Relaxed point defects in WAs2O7 (P1)

Each is one defect in a periodic cell, named by the atoms that it adds and removes. Nearby atoms may have rearranged, and its site needn't be the most stable one. Unless it was free, the lattice is the bulk crystal's, which may come from another functional.

One O vacancy (As16O55W8), relaxed in r2SCAN+U:
79
Lattice="10.3761 0.0022 -0.0026 5.0696 9.0746 -0.0019 11.1234 18.3944 12.8244" pbc="T T T"
W 5.157 9.119 0.033
W 10.205 9.121 0.033
O 2.235 2.744 0.945
O 7.29 2.82 1.125
O 4.632 7.344 1.132
O 9.844 7.325 1.138
O 4.062 4.591 1.258
O 9.222 4.622 1.3
O 6.564 9.248 1.282
O 11.75 9.199 1.343
O 6.678 5.421 1.447
O 9.158 9.89 1.427
O 11.885 5.346 1.458
O 14.426 9.998 1.512
As 5.081 5.868 1.712
As 10.317 5.854 1.718
As 12.828 10.43 1.741
As 7.61 10.517 2.032
O 4.981 5.903 3.433
O 10.224 5.912 3.443
O 12.749 10.555 3.47
As 13.769 6.428 4.214
As 8.64 6.459 4.202
As 11.137 10.979 4.248
As 15.779 11.229 4.607
O 9.366 7.726 5.178
O 14.518 7.722 5.167
O 11.825 12.292 5.27
O 16.8 12.437 5.403
O 8.586 14.204 5.425
O 13.81 14.191 5.41
O 11.274 9.718 5.47
O 5.973 9.784 5.46
O 8.946 11.527 5.548
O 14.359 11.557 5.667
O 11.79 16.264 5.724
O 16.976 16.195 5.798
W 8.022 12.703 6.376
W 13.209 12.77 6.424
W 10.567 17.266 6.37
W 15.793 17.261 6.412
O 14.315 18.425 7.314
O 19.49 18.38 7.343
O 11.991 13.972 7.373
O 17.228 14.014 7.56
O 12.669 11.392 7.726
O 9.954 15.844 7.655
O 15.135 15.889 7.716
O 7.429 11.399 7.77
O 9.421 13.116 7.763
O 14.57 13.21 7.786
O 11.672 17.859 7.937
O 16.856 17.887 7.984
As 10.519 14.334 8.124
As 15.739 14.378 8.185
As 12.98 18.9 8.165
As 18.188 18.897 8.226
O 10.783 14.368 9.784
O 13.284 18.927 9.836
O 15.813 14.383 9.877
O 18.494 18.968 9.878
As 13.65 17.28 10.713
As 16.248 21.776 10.712
As 21.356 21.796 10.721
As 18.869 17.275 10.859
O 14.725 21.804 11.584
O 12.182 17.299 11.702
O 19.881 21.784 11.712
O 17.373 17.304 11.778
O 14.726 18.097 11.838
O 22.425 22.644 11.835
O 17.249 22.664 11.861
O 19.912 18.129 11.968
O 16.723 19.91 12.101
O 21.913 19.919 12.055
O 19.317 24.4 12.078
O 24.478 24.371 12.093
W 13.675 22.835 12.771
W 18.858 22.923 12.806
